Relaxed structures from a DFT study of the reaction H(g) + CH3* → CH4(g) (abstraction by a radical) at a surface C atom on otherwise H-covered 4H-SiC(000-1); a neighbouring C bears H

They can include metastable forms, forms that only their symmetry keeps from distorting, and reference structures, such as a clean host or a free molecule. Many lattices were held, and may come from another functional. Learned potentials proposed many of the starting structures, and made any amorphous part.

A slab (49 C, 27 H and 48 Si atoms, net moment 1 μB), relaxed in r2SCAN+rVV10 with the first 36 atoms held:
124
Lattice="10.6518 0 0 -5.3259 9.2247 0 0 0 27.5" pbc="T T F"
H 3.551 0 6
H 8.877 0 6
H 0.888 1.538 6
H 6.213 1.538 6
H -1.775 3.075 6
H 3.551 3.075 6
H 0.888 4.612 6
H 6.213 4.612 6
H -1.775 6.15 6
H 3.551 6.15 6
H -4.438 7.687 6
H 0.888 7.687 6
Si 3.551 0 7.49
Si 8.877 0 7.49
Si 0.888 1.538 7.49
Si 6.213 1.538 7.49
Si -1.775 3.075 7.49
Si 3.551 3.075 7.49
Si 0.888 4.612 7.49
Si 6.213 4.612 7.49
Si -1.775 6.15 7.49
Si 3.551 6.15 7.49
Si -4.438 7.687 7.49
Si 0.888 7.687 7.49
C 0 0 8.117
C 5.326 0 8.117
C 2.663 1.538 8.117
C 7.989 1.538 8.117
C 0 3.075 8.117
C 5.326 3.075 8.117
C -2.663 4.612 8.117
C 2.663 4.612 8.117
C 0 6.15 8.117
C 5.326 6.15 8.117
C -2.663 7.687 8.117
C 2.663 7.687 8.117
Si 0 0 10.007
Si 5.326 0 10.007
Si 2.663 1.538 10.007
Si 7.989 1.537 10.007
Si 0 3.075 10.008
Si 5.326 3.075 10.007
Si -2.663 4.612 10.007
Si 2.663 4.612 10.007
Si 0 6.15 10.007
Si 5.326 6.15 10.008
Si -2.663 7.687 10.008
Si 2.663 7.687 10.007
C 3.551 0 10.642
C 8.876 0 10.641
C 0.888 1.538 10.642
C 6.213 1.538 10.642
C -1.776 3.075 10.641
C 3.551 3.075 10.641
C 0.888 4.612 10.642
C 6.213 4.612 10.642
C -1.775 6.15 10.641
C 3.551 6.15 10.642
C -4.438 7.688 10.641
C 0.888 7.687 10.641
Si 3.55 0 12.525
Si 8.877 0 12.524
Si 0.888 1.537 12.525
Si 6.214 1.538 12.525
Si -1.776 3.075 12.524
Si 3.551 3.075 12.523
Si 0.888 4.613 12.525
Si 6.214 4.612 12.525
Si -1.775 6.15 12.524
Si 3.55 6.15 12.525
Si -4.438 7.688 12.524
Si 0.888 7.687 12.524
C 1.775 0 13.156
C 7.101 0 13.154
C -0.888 1.538 13.154
C 4.437 1.539 13.155
C 1.777 3.075 13.155
C 7.101 3.075 13.156
C -0.888 4.612 13.154
C 4.437 4.611 13.155
C 1.775 6.15 13.156
C -3.551 6.15 13.154
C -0.888 7.687 13.154
C 4.438 7.687 13.154
Si 1.775 0 15.047
Si 7.1 0 15.044
Si -0.887 1.538 15.044
Si 4.436 1.541 15.045
Si 1.78 3.075 15.045
Si 7.101 3.075 15.047
Si -0.888 4.612 15.044
Si 4.436 4.609 15.045
Si -3.551 6.15 15.044
Si 1.775 6.15 15.047
Si -0.887 7.688 15.044
Si 4.438 7.687 15.044
C 3.551 0 15.642
C 8.876 0 15.64
C 0.887 1.538 15.642
C 6.213 1.537 15.642
C -1.775 3.075 15.641
C 0.887 4.612 15.642
C 6.213 4.613 15.642
C -1.775 6.15 15.64
C 3.551 6.15 15.642
C -4.439 7.687 15.641
C 0.887 7.688 15.642
C 3.55 3.075 15.69
H 8.876 0 16.743
H 0.873 1.535 16.744
H 6.223 1.526 16.744
H -1.774 3.075 16.744
H 0.873 4.615 16.744
H 6.223 4.624 16.744
H -1.775 6.15 16.743
H 3.556 6.164 16.744
H 0.887 7.689 16.744
H 6.213 7.686 16.744
H -1.77 9.211 16.744
C 3.55 3.075 17.237
H 3.042 2.194 17.65
H 4.567 3.074 17.65
H 3.042 3.955 17.65
H 3.536 3.021 20.113

A slab (49 C, 27 H and 48 Si atoms, net moment 1 μB), relaxed in r2SCAN+rVV10 with the first 36 atoms held:
124
Lattice="10.6518 0 0 -5.3259 9.2247 0 0 0 27.5" pbc="T T F"
H 3.551 0 6
H 8.877 0 6
H 0.888 1.538 6
H 6.213 1.538 6
H -1.775 3.075 6
H 3.551 3.075 6
H 0.888 4.612 6
H 6.213 4.612 6
H -1.775 6.15 6
H 3.551 6.15 6
H -4.438 7.687 6
H 0.888 7.687 6
Si 3.551 0 7.49
Si 8.877 0 7.49
Si 0.888 1.538 7.49
Si 6.213 1.538 7.49
Si -1.775 3.075 7.49
Si 3.551 3.075 7.49
Si 0.888 4.612 7.49
Si 6.213 4.612 7.49
Si -1.775 6.15 7.49
Si 3.551 6.15 7.49
Si -4.438 7.687 7.49
Si 0.888 7.687 7.49
C 0 0 8.117
C 5.326 0 8.117
C 2.663 1.538 8.117
C 7.989 1.538 8.117
C 0 3.075 8.117
C 5.326 3.075 8.117
C -2.663 4.612 8.117
C 2.663 4.612 8.117
C 0 6.15 8.117
C 5.326 6.15 8.117
C -2.663 7.687 8.117
C 2.663 7.687 8.117
Si 0 -0.001 10.007
Si 5.326 0 10.007
Si 2.663 1.538 10.009
Si 7.99 1.538 10.007
Si 0 3.075 10.008
Si 5.325 3.075 10.009
Si -2.662 4.612 10.007
Si 2.663 4.612 10.008
Si 5.326 6.15 10.008
Si 0 6.15 10.007
Si -2.663 7.687 10.007
Si 2.663 7.688 10.007
C 8.877 0 10.642
C 0.887 1.537 10.641
C 6.214 1.537 10.64
C -1.775 3.075 10.642
C 3.551 3.075 10.645
C 0.887 4.613 10.64
C 6.214 4.612 10.641
C -1.775 6.15 10.642
C 3.55 6.15 10.64
C -4.438 7.687 10.642
C 0.888 7.687 10.642
C -1.776 9.224 10.64
Si 8.877 0 12.525
Si 0.885 1.535 12.524
Si 6.217 1.535 12.524
Si -1.776 3.075 12.526
Si 3.551 3.075 12.534
Si 0.885 4.614 12.524
Si 6.217 4.614 12.524
Si -1.775 6.149 12.525
Si 3.55 6.153 12.524
Si -4.438 7.687 12.526
Si 0.888 7.687 12.526
Si -1.775 9.221 12.524
C 4.443 1.529 13.147
C 1.766 3.075 13.147
C 4.443 4.62 13.147
C 1.776 0 13.156
C 9.763 1.537 13.156
C 7.1 3.075 13.157
C -0.889 4.613 13.156
C 1.776 6.149 13.156
C -3.549 6.151 13.156
C -0.887 7.685 13.156
C 4.438 7.688 13.156
C 1.777 9.224 13.156
Si 1.776 0.001 15.048
Si 9.762 1.536 15.048
Si 7.1 3.075 15.049
Si -0.89 4.613 15.047
Si 1.776 6.148 15.048
Si -3.549 6.151 15.048
Si -0.887 7.685 15.048
Si 4.439 7.689 15.047
Si 1.777 9.223 15.048
Si 4.445 1.525 15.051
Si 1.762 3.075 15.051
Si 4.445 4.624 15.051
C 3.551 3.075 15.481
C 8.876 0 15.644
C 0.885 1.535 15.648
C 6.217 1.536 15.648
C -1.776 3.075 15.643
C 0.885 4.614 15.648
C 6.217 4.614 15.648
C -1.775 6.15 15.644
C 3.55 6.153 15.648
C -4.438 7.688 15.643
C 0.888 7.686 15.643
C -1.776 9.221 15.648
H 8.877 -0.001 16.747
H -1.775 3.075 16.746
H -1.775 6.149 16.747
H -4.438 7.687 16.746
H 0.888 7.687 16.746
H 0.881 1.535 16.751
H 6.219 1.533 16.751
H 0.881 4.615 16.751
H 6.219 4.617 16.751
H 3.552 6.157 16.751
H -1.774 9.218 16.751
H 3.039 2.194 18.483
H 4.577 3.08 18.48
H 3.04 3.969 18.485
C 3.553 3.08 18.855
H 3.556 3.079 19.946

A slab (49 C, 27 H and 48 Si atoms, net moment 1 μB), relaxed in r2SCAN+rVV10 with the first 36 atoms held:
124
Lattice="10.6518 0 0 -5.3259 9.2247 0 0 0 27.5" pbc="T T F"
H 3.551 0 6
H 8.877 0 6
H 0.888 1.538 6
H 6.213 1.538 6
H -1.775 3.075 6
H 3.551 3.075 6
H 0.888 4.612 6
H 6.213 4.612 6
H -1.775 6.15 6
H 3.551 6.15 6
H -4.438 7.687 6
H 0.888 7.687 6
Si 3.551 0 7.49
Si 8.877 0 7.49
Si 0.888 1.538 7.49
Si 6.213 1.538 7.49
Si -1.775 3.075 7.49
Si 3.551 3.075 7.49
Si 0.888 4.612 7.49
Si 6.213 4.612 7.49
Si -1.775 6.15 7.49
Si 3.551 6.15 7.49
Si -4.438 7.687 7.49
Si 0.888 7.687 7.49
C 0 0 8.117
C 5.326 0 8.117
C 2.663 1.538 8.117
C 7.989 1.538 8.117
C 0 3.075 8.117
C 5.326 3.075 8.117
C -2.663 4.612 8.117
C 2.663 4.612 8.117
C 0 6.15 8.117
C 5.326 6.15 8.117
C -2.663 7.687 8.117
C 2.663 7.687 8.117
Si 0 0 10.007
Si 5.326 0 10.007
Si 2.663 1.537 10.007
Si 7.989 1.538 10.007
Si 0 3.075 10.008
Si 5.326 3.075 10.007
Si -2.663 4.612 10.007
Si 2.663 4.612 10.007
Si 0 6.15 10.007
Si 5.326 6.15 10.007
Si -2.663 7.687 10.008
Si 2.663 7.687 10.007
C 3.551 0 10.641
C 8.876 0 10.64
C 0.888 1.538 10.641
C 6.213 1.537 10.641
C -1.776 3.075 10.641
C 3.551 3.075 10.64
C 0.888 4.612 10.641
C 6.213 4.612 10.641
C -1.775 6.15 10.64
C 3.551 6.149 10.641
C -4.438 7.687 10.641
C 0.888 7.687 10.641
Si 3.551 0 12.525
Si 8.877 0 12.523
Si 0.888 1.537 12.524
Si 6.214 1.538 12.525
Si -1.775 3.075 12.523
Si 3.551 3.075 12.523
Si 0.889 4.612 12.525
Si 6.214 4.612 12.525
Si -1.775 6.149 12.523
Si 3.55 6.149 12.524
Si -4.438 7.687 12.524
Si 0.888 7.687 12.524
C 1.776 0 13.155
C 7.101 0 13.153
C -0.887 1.537 13.153
C 4.438 1.539 13.154
C 1.777 3.075 13.154
C 7.101 3.075 13.154
C -0.887 4.612 13.152
C 4.437 4.611 13.154
C -3.551 6.15 13.152
C 1.776 6.15 13.154
C -0.887 7.687 13.152
C 4.439 7.687 13.153
Si 1.775 -0.001 15.046
Si 7.101 0 15.042
Si -0.886 1.538 15.043
Si 4.436 1.541 15.044
Si 1.781 3.075 15.044
Si 7.102 3.075 15.046
Si -0.887 4.612 15.042
Si 4.436 4.608 15.044
Si -3.551 6.149 15.042
Si 1.776 6.15 15.046
Si -0.887 7.688 15.042
Si 4.438 7.686 15.043
C 3.551 0 15.641
C 8.877 0 15.638
C 0.888 1.537 15.641
C 6.214 1.537 15.641
C -1.774 3.075 15.639
C 0.887 4.612 15.64
C 6.214 4.613 15.641
C -1.775 6.15 15.637
C 3.551 6.15 15.64
C -4.438 7.686 15.64
C 0.888 7.688 15.639
C 3.551 3.074 15.69
H 8.877 0 16.741
H 0.873 1.534 16.743
H 6.224 1.526 16.743
H -1.772 3.075 16.742
H 0.874 4.615 16.742
H 6.223 4.623 16.743
H -1.775 6.149 16.74
H 3.555 6.164 16.743
H 0.887 7.69 16.742
H 6.212 7.685 16.743
H -1.77 9.21 16.743
C 3.551 3.075 17.237
H 3.041 2.196 17.65
H 4.567 3.074 17.649
H 3.043 3.956 17.649
H 3.533 3.045 20.561
